Relaxed structures from a DFT study of an adlayer of atomic H on Rh(211)

They can include metastable forms and reference structures, such as a clean host or a free molecule. Learned potentials proposed many of the starting structures, and made any amorphous part.

A slab (HRh72), relaxed in rev-vdW-DF2 with the first 36 atoms held:
73
Lattice="10.4379 0 0 -2.0876 10.227 0 0 0 22.5" pbc="T T F"
Rh 9.394 0.852 6
Rh 7.307 2.557 6
Rh 5.219 4.261 6
Rh 3.131 5.966 6
Rh 1.044 7.67 6
Rh -1.044 9.375 6
Rh 3.479 0 6.778
Rh 1.392 1.704 6.778
Rh -0.696 3.409 6.778
Rh 7.654 5.114 6.778
Rh 5.567 6.818 6.778
Rh 3.479 8.523 6.778
Rh 5.915 0.852 7.556
Rh 3.827 2.557 7.556
Rh 1.74 4.261 7.556
Rh -0.348 5.966 7.556
Rh 8.002 7.67 7.556
Rh 5.915 9.375 7.556
Rh 0 0 8.334
Rh 8.35 1.704 8.334
Rh 6.263 3.409 8.334
Rh 4.175 5.114 8.334
Rh 2.088 6.818 8.334
Rh 0 8.523 8.334
Rh 2.436 0.852 9.112
Rh 0.348 2.557 9.112
Rh 8.698 4.261 9.112
Rh 6.611 5.966 9.112
Rh 4.523 7.67 9.112
Rh 2.436 9.375 9.112
Rh 6.959 0 9.89
Rh 4.871 1.704 9.89
Rh 2.783 3.409 9.89
Rh 0.696 5.114 9.89
Rh -1.392 6.818 9.89
Rh 6.959 8.523 9.89
Rh 7.297 2.546 10.65
Rh 9.383 0.839 10.654
Rh 5.208 4.248 10.654
Rh 3.119 5.953 10.656
Rh 1.032 7.656 10.661
Rh -1.054 9.36 10.656
Rh 1.373 1.679 11.392
Rh 9.722 3.384 11.392
Rh 7.634 5.089 11.392
Rh 5.545 6.795 11.392
Rh 3.458 8.499 11.399
Rh 1.373 10.201 11.399
Rh 5.914 0.852 12.172
Rh 3.825 2.556 12.174
Rh 1.736 4.262 12.174
Rh -0.356 5.956 12.179
Rh 8.004 7.667 12.174
Rh 5.914 9.372 12.174
Rh 10.436 0.003 13.038
Rh 8.347 1.701 13.036
Rh 6.26 3.405 13.036
Rh 4.178 5.112 13.038
Rh 2.099 6.791 13.059
Rh -0.028 8.529 13.06
Rh 2.424 0.859 13.696
Rh 0.337 2.545 13.69
Rh 8.68 4.239 13.688
Rh 6.601 5.953 13.69
Rh 4.532 7.66 13.696
Rh 2.448 9.391 13.725
H 1.312 8 14.217
Rh 4.837 1.676 14.413
Rh 2.745 3.371 14.412
Rh 0.643 5.045 14.42
Rh 8.989 6.752 14.42
Rh 6.929 8.477 14.412
Rh 4.85 10.188 14.413

A slab (HRh72), relaxed in rev-vdW-DF2 with the first 36 atoms held:
73
Lattice="10.4379 0 0 -2.0876 10.227 0 0 0 22.5" pbc="T T F"
Rh 9.394 0.852 6
Rh 7.307 2.557 6
Rh 5.219 4.261 6
Rh 3.131 5.966 6
Rh 1.044 7.67 6
Rh -1.044 9.375 6
Rh 3.479 0 6.778
Rh 1.392 1.704 6.778
Rh -0.696 3.409 6.778
Rh 7.654 5.114 6.778
Rh 5.567 6.818 6.778
Rh 3.479 8.523 6.778
Rh 5.915 0.852 7.556
Rh 3.827 2.557 7.556
Rh 1.74 4.261 7.556
Rh -0.348 5.966 7.556
Rh 8.002 7.67 7.556
Rh 5.915 9.375 7.556
Rh 0 0 8.334
Rh 8.35 1.704 8.334
Rh 6.263 3.409 8.334
Rh 4.175 5.114 8.334
Rh 2.088 6.818 8.334
Rh 0 8.523 8.334
Rh 2.436 0.852 9.112
Rh 0.348 2.557 9.112
Rh 8.698 4.261 9.112
Rh 6.611 5.966 9.112
Rh 4.523 7.67 9.112
Rh 2.436 9.375 9.112
Rh 6.959 0 9.89
Rh 4.871 1.704 9.89
Rh 2.783 3.409 9.89
Rh 0.696 5.114 9.89
Rh -1.392 6.818 9.89
Rh 6.959 8.523 9.89
Rh 9.383 0.839 10.656
Rh 7.296 2.543 10.656
Rh 5.208 4.248 10.655
Rh 3.12 5.952 10.659
Rh 1.033 7.657 10.655
Rh -1.055 9.362 10.656
Rh 1.369 1.683 11.399
Rh 9.725 3.382 11.399
Rh 7.637 5.088 11.393
Rh 5.548 6.795 11.393
Rh 3.46 8.499 11.393
Rh 1.37 10.205 11.393
Rh 5.913 0.849 12.174
Rh 3.823 2.557 12.172
Rh 1.738 4.259 12.189
Rh -0.347 5.961 12.172
Rh 8 7.668 12.174
Rh 5.914 9.373 12.177
Rh 8.349 1.703 13.039
Rh 6.259 3.407 13.038
Rh 4.175 5.11 13.035
Rh 2.084 6.817 13.035
Rh -0.002 8.519 13.038
Rh 8.349 10.226 13.039
Rh 2.433 0.829 13.687
Rh 0.328 2.533 13.725
Rh 8.676 4.254 13.687
Rh 6.601 5.956 13.69
Rh 4.515 7.66 13.694
Rh 2.428 9.363 13.69
Rh 4.838 1.661 14.408
Rh 2.781 3.347 14.44
Rh 0.636 5.098 14.44
Rh 9.01 6.777 14.408
Rh 6.922 8.475 14.412
Rh 4.832 10.181 14.412
H 1.133 3.52 15.2

A slab (HRh72), relaxed in rev-vdW-DF2 with the first 36 atoms held:
73
Lattice="10.4379 0 0 -2.0876 10.227 0 0 0 22.5" pbc="T T F"
Rh 9.394 0.852 6
Rh 7.307 2.557 6
Rh 5.219 4.261 6
Rh 3.131 5.966 6
Rh 1.044 7.67 6
Rh -1.044 9.375 6
Rh 3.479 0 6.778
Rh 1.392 1.704 6.778
Rh -0.696 3.409 6.778
Rh 7.654 5.114 6.778
Rh 5.567 6.818 6.778
Rh 3.479 8.523 6.778
Rh 5.915 0.852 7.556
Rh 3.827 2.557 7.556
Rh 1.74 4.261 7.556
Rh -0.348 5.966 7.556
Rh 8.002 7.67 7.556
Rh 5.915 9.375 7.556
Rh 0 0 8.334
Rh 8.35 1.704 8.334
Rh 6.263 3.409 8.334
Rh 4.175 5.114 8.334
Rh 2.088 6.818 8.334
Rh 0 8.523 8.334
Rh 2.436 0.852 9.112
Rh 0.348 2.557 9.112
Rh 8.698 4.261 9.112
Rh 6.611 5.966 9.112
Rh 4.523 7.67 9.112
Rh 2.436 9.375 9.112
Rh 6.959 0 9.89
Rh 4.871 1.704 9.89
Rh 2.783 3.409 9.89
Rh 0.696 5.114 9.89
Rh -1.392 6.818 9.89
Rh 6.959 8.523 9.89
Rh 9.384 0.84 10.657
Rh 7.297 2.544 10.657
Rh 5.207 4.249 10.659
Rh 3.122 5.952 10.659
Rh 1.033 7.658 10.657
Rh -1.054 9.362 10.657
Rh 1.371 1.679 11.404
Rh 9.726 3.382 11.399
Rh 7.635 5.089 11.394
Rh 5.552 6.799 11.388
Rh 3.459 8.498 11.394
Rh 1.369 10.206 11.399
Rh 5.912 0.85 12.175
Rh 3.822 2.553 12.181
Rh 1.737 4.256 12.181
Rh -0.35 5.962 12.175
Rh 8 7.668 12.176
Rh 5.913 9.372 12.176
Rh 8.346 1.701 13.037
Rh 6.263 3.407 13.041
Rh 4.176 5.115 13.044
Rh 2.086 6.818 13.041
Rh -0.002 8.518 13.037
Rh 8.342 10.216 13.035
Rh 2.437 0.816 13.719
Rh 0.312 2.551 13.719
Rh 8.689 4.254 13.693
Rh 6.599 5.955 13.691
Rh 4.515 7.656 13.691
Rh 2.43 9.364 13.693
Rh 4.856 1.657 14.414
Rh 2.775 3.398 14.42
Rh 0.652 5.089 14.414
Rh 9.009 6.777 14.412
Rh 6.918 8.473 14.415
Rh 4.839 10.182 14.412
H 1.627 1.993 14.906

A slab (HRh72), relaxed in rev-vdW-DF2 with the first 36 atoms held:
73
Lattice="10.4379 0 0 -2.0876 10.227 0 0 0 22.5" pbc="T T F"
Rh 9.394 0.852 6
Rh 7.307 2.557 6
Rh 5.219 4.261 6
Rh 3.131 5.966 6
Rh 1.044 7.67 6
Rh -1.044 9.375 6
Rh 3.479 0 6.778
Rh 1.392 1.704 6.778
Rh -0.696 3.409 6.778
Rh 7.654 5.114 6.778
Rh 5.567 6.818 6.778
Rh 3.479 8.523 6.778
Rh 5.915 0.852 7.556
Rh 3.827 2.557 7.556
Rh 1.74 4.261 7.556
Rh -0.348 5.966 7.556
Rh 8.002 7.67 7.556
Rh 5.915 9.375 7.556
Rh 0 0 8.334
Rh 8.35 1.704 8.334
Rh 6.263 3.409 8.334
Rh 4.175 5.114 8.334
Rh 2.088 6.818 8.334
Rh 0 8.523 8.334
Rh 2.436 0.852 9.112
Rh 0.348 2.557 9.112
Rh 8.698 4.261 9.112
Rh 6.611 5.966 9.112
Rh 4.523 7.67 9.112
Rh 2.436 9.375 9.112
Rh 6.959 0 9.89
Rh 4.871 1.704 9.89
Rh 2.783 3.409 9.89
Rh 0.696 5.114 9.89
Rh -1.392 6.818 9.89
Rh 6.959 8.523 9.89
Rh 9.383 0.837 10.656
Rh 7.295 2.544 10.657
Rh 5.208 4.247 10.655
Rh 3.121 5.952 10.657
Rh 1.031 7.656 10.656
Rh -1.056 9.36 10.656
Rh 1.372 1.681 11.397
Rh 9.724 3.383 11.396
Rh 7.636 5.088 11.396
Rh 5.546 6.794 11.396
Rh 3.457 8.5 11.396
Rh 1.373 10.203 11.397
Rh 5.913 0.854 12.177
Rh 3.827 2.556 12.186
Rh 1.742 4.259 12.177
Rh -0.349 5.961 12.178
Rh 8 7.668 12.177
Rh 5.91 9.373 12.178
Rh 8.345 1.7 13.038
Rh 6.265 3.41 13.037
Rh 4.175 5.116 13.037
Rh 2.084 6.812 13.038
Rh -0.002 8.521 13.041
Rh 8.35 10.224 13.041
Rh 2.422 0.836 13.695
Rh 0.336 2.544 13.694
Rh 8.693 4.25 13.693
Rh 6.604 5.957 13.692
Rh 4.513 7.663 13.693
Rh 2.425 9.36 13.694
Rh 4.836 1.659 14.439
Rh 2.746 3.365 14.439
Rh 0.66 5.067 14.413
Rh 9.011 6.773 14.413
Rh 6.922 8.479 14.413
Rh 4.832 10.183 14.413
H 4.056 2.837 15.491

A slab (H6Rh72), relaxed in rev-vdW-DF2 with the first 36 atoms held:
78
Lattice="10.4379 0 0 -2.0876 10.227 0 0 0 22.5" pbc="T T F"
Rh 9.394 0.852 6
Rh 7.307 2.557 6
Rh 5.219 4.261 6
Rh 3.131 5.966 6
Rh 1.044 7.67 6
Rh -1.044 9.375 6
Rh 3.479 0 6.778
Rh 1.392 1.704 6.778
Rh -0.696 3.409 6.778
Rh 7.654 5.114 6.778
Rh 5.567 6.818 6.778
Rh 3.479 8.523 6.778
Rh 5.915 0.852 7.556
Rh 3.827 2.557 7.556
Rh 1.74 4.261 7.556
Rh -0.348 5.966 7.556
Rh 8.002 7.67 7.556
Rh 5.915 9.375 7.556
Rh 0 0 8.334
Rh 8.35 1.704 8.334
Rh 6.263 3.409 8.334
Rh 4.175 5.114 8.334
Rh 2.088 6.818 8.334
Rh 0 8.523 8.334
Rh 2.436 0.852 9.112
Rh 0.348 2.557 9.112
Rh 8.698 4.261 9.112
Rh 6.611 5.966 9.112
Rh 4.523 7.67 9.112
Rh 2.436 9.375 9.112
Rh 6.959 0 9.89
Rh 4.871 1.704 9.89
Rh 2.783 3.409 9.89
Rh 0.696 5.114 9.89
Rh -1.392 6.818 9.89
Rh 6.959 8.523 9.89
Rh 9.383 0.839 10.65
Rh 7.295 2.543 10.659
Rh 5.208 4.248 10.65
Rh 3.12 5.952 10.659
Rh 1.033 7.657 10.65
Rh -1.055 9.361 10.659
Rh 1.373 1.685 11.406
Rh 9.727 3.387 11.406
Rh 7.635 5.094 11.406
Rh 5.552 6.795 11.406
Rh 3.46 8.503 11.406
Rh 1.376 10.205 11.406
Rh 5.918 0.857 12.188
Rh 3.828 2.558 12.183
Rh 1.744 4.266 12.188
Rh -0.347 5.967 12.182
Rh 8.006 7.675 12.188
Rh 5.916 9.376 12.182
Rh 0.002 0.001 13.027
Rh 8.351 1.707 13.027
Rh 6.264 3.411 13.027
Rh 4.176 5.116 13.027
Rh 2.09 6.82 13.027
Rh 0.001 8.524 13.027
Rh 2.42 0.834 13.689
Rh 0.327 2.531 13.727
Rh 8.683 4.243 13.688
Rh 6.589 5.94 13.728
Rh 4.508 7.652 13.688
Rh 2.414 9.349 13.727
Rh 4.824 1.684 14.458
Rh 2.772 3.358 14.458
Rh 0.649 5.093 14.458
Rh 9.035 6.768 14.458
Rh 6.911 8.502 14.458
Rh 4.86 10.176 14.458
H 5.284 0.079 15.21
H 1.108 3.487 15.21
H 7.371 6.897 15.21
H 4.056 2.836 15.541
H -0.123 6.242 15.543
H 6.136 9.646 15.545

A slab (H6Rh72), relaxed in rev-vdW-DF2 with the first 36 atoms held:
78
Lattice="10.4379 0 0 -2.0876 10.227 0 0 0 22.5" pbc="T T F"
Rh 9.394 0.852 6
Rh 7.307 2.557 6
Rh 5.219 4.261 6
Rh 3.131 5.966 6
Rh 1.044 7.67 6
Rh -1.044 9.375 6
Rh 3.479 0 6.778
Rh 1.392 1.704 6.778
Rh -0.696 3.409 6.778
Rh 7.654 5.114 6.778
Rh 5.567 6.818 6.778
Rh 3.479 8.523 6.778
Rh 5.915 0.852 7.556
Rh 3.827 2.557 7.556
Rh 1.74 4.261 7.556
Rh -0.348 5.966 7.556
Rh 8.002 7.67 7.556
Rh 5.915 9.375 7.556
Rh 0 0 8.334
Rh 8.35 1.704 8.334
Rh 6.263 3.409 8.334
Rh 4.175 5.114 8.334
Rh 2.088 6.818 8.334
Rh 0 8.523 8.334
Rh 2.436 0.852 9.112
Rh 0.348 2.557 9.112
Rh 8.698 4.261 9.112
Rh 6.611 5.966 9.112
Rh 4.523 7.67 9.112
Rh 2.436 9.375 9.112
Rh 6.959 0 9.89
Rh 4.871 1.704 9.89
Rh 2.783 3.409 9.89
Rh 0.696 5.114 9.89
Rh -1.392 6.818 9.89
Rh 6.959 8.523 9.89
Rh 9.382 0.84 10.653
Rh 7.292 2.54 10.66
Rh 5.205 4.245 10.65
Rh 3.117 5.948 10.653
Rh 1.028 7.652 10.658
Rh -1.056 9.359 10.651
Rh 1.373 1.683 11.401
Rh 9.718 3.385 11.41
Rh 7.635 5.087 11.407
Rh 5.547 6.795 11.397
Rh 3.462 8.5 11.4
Rh 1.375 10.199 11.401
Rh 5.916 0.848 12.197
Rh 3.831 2.551 12.176
Rh 1.736 4.259 12.185
Rh -0.354 5.965 12.19
Rh 8 7.673 12.186
Rh 5.918 9.378 12.181
Rh 8.351 1.696 13.025
Rh 4.181 5.12 13.03
Rh -0.005 8.534 13.033
Rh 8.346 10.223 13.018
Rh 6.259 3.426 13.056
Rh 2.097 6.824 13.054
Rh 2.427 0.848 13.696
Rh 0.364 2.514 13.716
Rh 8.662 4.263 13.72
Rh 6.607 5.97 13.7
Rh 4.518 7.663 13.695
Rh 2.424 9.357 13.695
Rh 2.773 3.366 14.418
Rh 0.676 5.082 14.449
Rh 9.008 6.806 14.446
Rh 4.832 1.658 14.456
Rh 6.929 8.499 14.461
Rh 4.843 10.169 14.466
H 5.786 3.136 14.703
H 1.777 6.436 14.715
H -0.448 3.702 14.908
H 8.237 7.983 15.513
H 5.998 0.946 15.567
H 6.123 9.626 15.551

A slab (H6Rh72), relaxed in rev-vdW-DF2 with the first 36 atoms held:
78
Lattice="10.4379 0 0 -2.0876 10.227 0 0 0 22.5" pbc="T T F"
Rh 9.394 0.852 6
Rh 7.307 2.557 6
Rh 5.219 4.261 6
Rh 3.131 5.966 6
Rh 1.044 7.67 6
Rh -1.044 9.375 6
Rh 3.479 0 6.778
Rh 1.392 1.704 6.778
Rh -0.696 3.409 6.778
Rh 7.654 5.114 6.778
Rh 5.567 6.818 6.778
Rh 3.479 8.523 6.778
Rh 5.915 0.852 7.556
Rh 3.827 2.557 7.556
Rh 1.74 4.261 7.556
Rh -0.348 5.966 7.556
Rh 8.002 7.67 7.556
Rh 5.915 9.375 7.556
Rh 0 0 8.334
Rh 8.35 1.704 8.334
Rh 6.263 3.409 8.334
Rh 4.175 5.114 8.334
Rh 2.088 6.818 8.334
Rh 0 8.523 8.334
Rh 2.436 0.852 9.112
Rh 0.348 2.557 9.112
Rh 8.698 4.261 9.112
Rh 6.611 5.966 9.112
Rh 4.523 7.67 9.112
Rh 2.436 9.375 9.112
Rh 6.959 0 9.89
Rh 4.871 1.704 9.89
Rh 2.783 3.409 9.89
Rh 0.696 5.114 9.89
Rh -1.392 6.818 9.89
Rh 6.959 8.523 9.89
Rh 9.383 0.839 10.649
Rh 5.211 4.251 10.644
Rh 1.032 7.657 10.649
Rh 7.296 2.543 10.656
Rh 3.12 5.952 10.656
Rh -1.056 9.36 10.663
Rh 1.372 1.682 11.408
Rh 9.726 3.386 11.403
Rh 7.635 5.094 11.405
Rh 5.552 6.795 11.405
Rh 3.46 8.503 11.403
Rh 1.374 10.203 11.408
Rh 5.92 0.854 12.188
Rh 3.828 2.558 12.166
Rh 1.74 4.266 12.188
Rh -0.35 5.971 12.181
Rh 7.999 7.666 12.191
Rh 5.921 9.373 12.181
Rh 10.409 0.01 13.047
Rh 8.355 1.714 13.027
Rh 6.26 3.407 13.024
Rh 4.174 5.11 13.024
Rh 2.096 6.825 13.027
Rh 0.016 8.496 13.046
Rh 2.444 0.862 13.712
Rh 0.33 2.551 13.732
Rh 8.681 4.242 13.687
Rh 6.579 5.927 13.727
Rh 4.508 7.649 13.687
Rh 2.434 9.356 13.732
H -0.778 9.7 14.206
Rh 4.831 1.702 14.437
Rh 2.789 3.369 14.437
Rh 0.647 5.103 14.456
Rh 9.017 6.744 14.466
Rh 6.892 8.479 14.466
Rh 4.871 10.177 14.456
H 5.303 0.131 15.215
H 1.155 3.518 15.215
H 7.345 6.865 15.212
H -0.132 6.24 15.55
H 6.14 9.641 15.551

A slab (H6Rh72), relaxed in rev-vdW-DF2 with the first 36 atoms held:
78
Lattice="10.4379 0 0 -2.0876 10.227 0 0 0 22.5" pbc="T T F"
Rh 9.394 0.852 6
Rh 7.307 2.557 6
Rh 5.219 4.261 6
Rh 3.131 5.966 6
Rh 1.044 7.67 6
Rh -1.044 9.375 6
Rh 3.479 0 6.778
Rh 1.392 1.704 6.778
Rh -0.696 3.409 6.778
Rh 7.654 5.114 6.778
Rh 5.567 6.818 6.778
Rh 3.479 8.523 6.778
Rh 5.915 0.852 7.556
Rh 3.827 2.557 7.556
Rh 1.74 4.261 7.556
Rh -0.348 5.966 7.556
Rh 8.002 7.67 7.556
Rh 5.915 9.375 7.556
Rh 0 0 8.334
Rh 8.35 1.704 8.334
Rh 6.263 3.409 8.334
Rh 4.175 5.114 8.334
Rh 2.088 6.818 8.334
Rh 0 8.523 8.334
Rh 2.436 0.852 9.112
Rh 0.348 2.557 9.112
Rh 8.698 4.261 9.112
Rh 6.611 5.966 9.112
Rh 4.523 7.67 9.112
Rh 2.436 9.375 9.112
Rh 6.959 0 9.89
Rh 4.871 1.704 9.89
Rh 2.783 3.409 9.89
Rh 0.696 5.114 9.89
Rh -1.392 6.818 9.89
Rh 6.959 8.523 9.89
Rh 9.382 0.837 10.649
Rh 7.296 2.542 10.65
Rh 5.207 4.249 10.647
Rh 3.119 5.952 10.651
Rh 1.033 7.656 10.654
Rh -1.056 9.36 10.659
Rh 1.372 1.681 11.405
Rh 9.723 3.387 11.4
Rh 7.635 5.089 11.4
Rh 5.549 6.795 11.402
Rh 3.46 8.499 11.409
Rh 1.373 10.203 11.408
Rh 5.921 0.851 12.176
Rh 3.827 2.563 12.173
Rh 1.736 4.268 12.188
Rh -0.348 5.973 12.189
Rh 8.002 7.662 12.188
Rh 5.922 9.374 12.188
Rh 10.411 0.011 13.049
Rh 8.351 1.71 13.037
Rh 6.258 3.4 13.03
Rh 4.182 5.103 13.022
Rh 2.077 6.799 13.049
Rh -0.001 8.501 13.04
Rh 2.454 0.872 13.725
Rh 0.329 2.555 13.698
Rh 8.675 4.238 13.694
Rh 6.588 5.934 13.693
Rh 4.538 7.644 13.731
Rh 2.435 9.396 13.739
H -0.773 9.722 14.2
Rh 4.853 1.679 14.41
Rh 2.748 3.384 14.439
H 2.804 7.717 14.437
Rh 4.867 10.209 14.441
Rh 0.644 5.063 14.467
Rh 8.996 6.747 14.469
Rh 6.916 8.462 14.466
H 1.955 4.548 15.513
H 6.175 9.666 15.505
H -0.165 6.194 15.551
H 8.138 7.825 15.569

A slab (H6Rh72), relaxed in rev-vdW-DF2 with the first 36 atoms held:
78
Lattice="10.4379 0 0 -2.0876 10.227 0 0 0 22.5" pbc="T T F"
Rh 9.394 0.852 6
Rh 7.307 2.557 6
Rh 5.219 4.261 6
Rh 3.131 5.966 6
Rh 1.044 7.67 6
Rh -1.044 9.375 6
Rh 3.479 0 6.778
Rh 1.392 1.704 6.778
Rh -0.696 3.409 6.778
Rh 7.654 5.114 6.778
Rh 5.567 6.818 6.778
Rh 3.479 8.522 6.778
Rh 5.915 0.852 7.556
Rh 3.827 2.557 7.556
Rh 1.74 4.261 7.556
Rh -0.348 5.966 7.556
Rh 8.002 7.67 7.556
Rh 5.915 9.375 7.556
Rh 0 0 8.334
Rh 8.35 1.704 8.334
Rh 6.263 3.409 8.334
Rh 4.175 5.114 8.334
Rh 2.088 6.818 8.334
Rh 0 8.522 8.334
Rh 2.436 0.852 9.112
Rh 0.348 2.557 9.112
Rh 8.698 4.261 9.112
Rh 6.611 5.966 9.112
Rh 4.523 7.67 9.112
Rh 2.436 9.375 9.112
Rh 6.959 0 9.89
Rh 4.871 1.704 9.89
Rh 2.783 3.409 9.89
Rh 0.696 5.114 9.89
Rh -1.392 6.818 9.89
Rh 6.959 8.522 9.89
Rh 9.381 0.836 10.654
Rh 7.293 2.54 10.654
Rh 5.206 4.245 10.654
Rh 3.118 5.95 10.654
Rh 1.031 7.654 10.654
Rh -1.057 9.358 10.654
Rh 1.373 1.682 11.405
Rh 9.723 3.386 11.405
Rh 7.637 5.091 11.405
Rh 5.548 6.795 11.405
Rh 3.461 8.5 11.405
Rh 1.374 10.204 11.406
Rh 5.917 0.856 12.189
Rh 3.83 2.56 12.188
Rh 1.743 4.265 12.188
Rh -0.346 5.969 12.189
Rh 8.005 7.674 12.188
Rh 5.917 9.379 12.189
Rh 0 -0.001 13.031
Rh 8.35 1.704 13.03
Rh 6.262 3.409 13.03
Rh 4.175 5.113 13.03
Rh 2.088 6.817 13.03
Rh -0.001 8.522 13.031
Rh 2.421 0.834 13.697
Rh 0.334 2.539 13.697
Rh 8.685 4.245 13.697
Rh 6.597 5.949 13.697
Rh 4.509 7.653 13.697
Rh 2.422 9.358 13.697
Rh 4.836 1.663 14.462
Rh 2.749 3.367 14.462
Rh 0.662 5.071 14.462
Rh 9.012 6.778 14.462
Rh 6.925 8.481 14.463
Rh 4.837 10.184 14.463
H 6.13 1.116 15.529
H 4.042 2.82 15.529
H 1.955 4.525 15.529
H -0.133 6.229 15.529
H 8.217 7.934 15.529
H 6.13 9.638 15.529

A slab (H10Rh72), relaxed in rev-vdW-DF2 with the first 36 atoms held:
82
Lattice="10.4379 0 0 -2.0876 10.227 0 0 0 22.5" pbc="T T F"
Rh 9.394 0.852 6
Rh 7.307 2.557 6
Rh 5.219 4.261 6
Rh 3.131 5.966 6
Rh 1.044 7.67 6
Rh -1.044 9.375 6
Rh 3.479 0 6.778
Rh 1.392 1.704 6.778
Rh -0.696 3.409 6.778
Rh 7.654 5.114 6.778
Rh 5.567 6.818 6.778
Rh 3.479 8.523 6.778
Rh 5.915 0.852 7.556
Rh 3.827 2.557 7.556
Rh 1.74 4.261 7.556
Rh -0.348 5.966 7.556
Rh 8.002 7.67 7.556
Rh 5.915 9.375 7.556
Rh 0 0 8.334
Rh 8.35 1.704 8.334
Rh 6.263 3.409 8.334
Rh 4.175 5.114 8.334
Rh 2.088 6.818 8.334
Rh 0 8.523 8.334
Rh 2.436 0.852 9.112
Rh 0.348 2.557 9.112
Rh 8.698 4.261 9.112
Rh 6.611 5.966 9.112
Rh 4.523 7.67 9.112
Rh 2.436 9.375 9.112
Rh 6.959 0 9.89
Rh 4.871 1.704 9.89
Rh 2.783 3.409 9.89
Rh 0.696 5.114 9.89
Rh -1.392 6.818 9.89
Rh 6.959 8.523 9.89
Rh 9.384 0.839 10.649
Rh 7.295 2.543 10.648
Rh 5.208 4.248 10.648
Rh 3.121 5.953 10.649
Rh 1.033 7.657 10.648
Rh -1.055 9.361 10.648
Rh 1.373 1.682 11.41
Rh 9.723 3.386 11.41
Rh 7.636 5.091 11.412
Rh 5.548 6.795 11.41
Rh 3.461 8.5 11.41
Rh 1.373 10.205 11.412
Rh 5.919 0.858 12.187
Rh 3.832 2.563 12.187
Rh 1.739 4.261 12.185
Rh -0.343 5.971 12.187
Rh 8.007 7.676 12.187
Rh 5.914 9.374 12.185
Rh 8.328 1.703 13.033
Rh 6.25 3.394 13.049
Rh 4.178 5.092 13.034
Rh 2.065 6.816 13.034
Rh -0.012 8.508 13.049
Rh 8.353 10.205 13.034
Rh 2.422 0.855 13.737
Rh 0.35 2.56 13.723
Rh 8.704 4.249 13.737
Rh 6.598 5.969 13.736
Rh 4.525 7.673 13.723
Rh 2.441 9.363 13.736
H 9.655 1.173 14.198
H 3.393 6.286 14.198
H 6.978 4.287 14.448
H 0.717 9.399 14.448
Rh 4.851 1.68 14.471
Rh 2.751 3.357 14.468
Rh 0.651 5.072 14.468
Rh 9.026 6.793 14.471
Rh 6.927 8.47 14.468
Rh 4.825 10.186 14.468
H 6.16 1.15 15.527
H 4.067 2.854 15.529
H -0.106 6.259 15.53
H 8.245 7.97 15.528
H 1.889 4.444 15.56
H 6.063 9.556 15.559

A slab (H10Rh72), relaxed in rev-vdW-DF2 with the first 36 atoms held:
82
Lattice="10.4379 0 0 -2.0876 10.227 0 0 0 22.5" pbc="T T F"
Rh 9.394 0.852 6
Rh 7.307 2.557 6
Rh 5.219 4.261 6
Rh 3.131 5.966 6
Rh 1.044 7.67 6
Rh -1.044 9.375 6
Rh 3.479 0 6.778
Rh 1.392 1.704 6.778
Rh -0.696 3.409 6.778
Rh 7.654 5.114 6.778
Rh 5.567 6.818 6.778
Rh 3.479 8.523 6.778
Rh 5.915 0.852 7.556
Rh 3.827 2.557 7.556
Rh 1.74 4.261 7.556
Rh -0.348 5.966 7.556
Rh 8.002 7.67 7.556
Rh 5.915 9.375 7.556
Rh 0 0 8.334
Rh 8.35 1.704 8.334
Rh 6.263 3.409 8.334
Rh 4.175 5.114 8.334
Rh 2.088 6.818 8.334
Rh 0 8.523 8.334
Rh 2.436 0.852 9.112
Rh 0.348 2.557 9.112
Rh 8.698 4.261 9.112
Rh 6.611 5.966 9.112
Rh 4.523 7.67 9.112
Rh 2.436 9.375 9.112
Rh 6.959 0 9.89
Rh 4.871 1.704 9.89
Rh 2.783 3.409 9.89
Rh 0.696 5.114 9.89
Rh -1.392 6.818 9.89
Rh 6.959 8.523 9.89
Rh 7.294 2.541 10.646
Rh 1.031 7.655 10.646
Rh 9.384 0.839 10.651
Rh 5.208 4.249 10.651
Rh 3.121 5.952 10.651
Rh -1.055 9.362 10.651
Rh 1.373 1.681 11.414
Rh 9.724 3.385 11.407
Rh 7.634 5.091 11.407
Rh 5.548 6.795 11.414
Rh 3.461 8.498 11.407
Rh 1.372 10.204 11.407
Rh 5.919 0.857 12.185
Rh 3.827 2.559 12.186
Rh 1.742 4.261 12.186
Rh -0.344 5.971 12.185
Rh 8.002 7.672 12.186
Rh 5.917 9.375 12.186
Rh 8.325 1.718 13.043
Rh 6.281 3.386 13.043
Rh 2.062 6.831 13.042
Rh 0.018 8.5 13.043
Rh 4.157 5.091 13.068
Rh 8.332 10.205 13.068
Rh 2.452 0.848 13.727
Rh 0.34 2.572 13.727
Rh 8.694 4.256 13.705
Rh 6.627 5.961 13.727
Rh 4.515 7.686 13.727
Rh 2.431 9.369 13.705
H 9.634 1.19 14.208
H 5.502 4.564 14.208
H 3.371 6.303 14.208
H -0.761 9.677 14.208
Rh 4.842 1.653 14.469
Rh 2.727 3.34 14.474
Rh 0.651 5.075 14.469
Rh 9.017 6.766 14.469
Rh 6.903 8.454 14.474
Rh 4.826 10.188 14.469
H 6.154 1.145 15.535
H -0.109 6.258 15.535
H 3.99 2.755 15.557
H 1.901 4.46 15.557
H 8.165 7.868 15.557
H 6.076 9.573 15.557
